Relaxed crystal structures

InGaTe3 (Cc), relaxed in PBEsol:
{"group": "Cc", "cell": {"a": 7.367, "b": 12.793, "c": 7.408, "beta": 110.11}, "sites": [["In", "4a", 0, 0.0901, 0], ["Ga", "4a", 0.0246, 0.2507, 0.5001], ["Te", "4a", 0.1055, 0.4162, 0.3447], ["Te", "4a", 0.1401, 0.2757, 0.8819], ["Te", "4a", 0.1865, 0.0842, 0.4031]]}

InGaSeS2 (Cc), relaxed in HSE06:
{"group": "Cc", "cell": {"a": 6.737, "b": 11.956, "c": 6.882, "beta": 111.87}, "sites": [["In", "4a", 0, 0.0922, 0], ["Ga", "4a", 0.0299, 0.2528, 0.5074], ["S", "4a", 0.1173, 0.4032, 0.3697], ["S", "4a", 0.1541, 0.2578, 0.875], ["Se", "4a", 0.177, 0.0854, 0.4078]]}
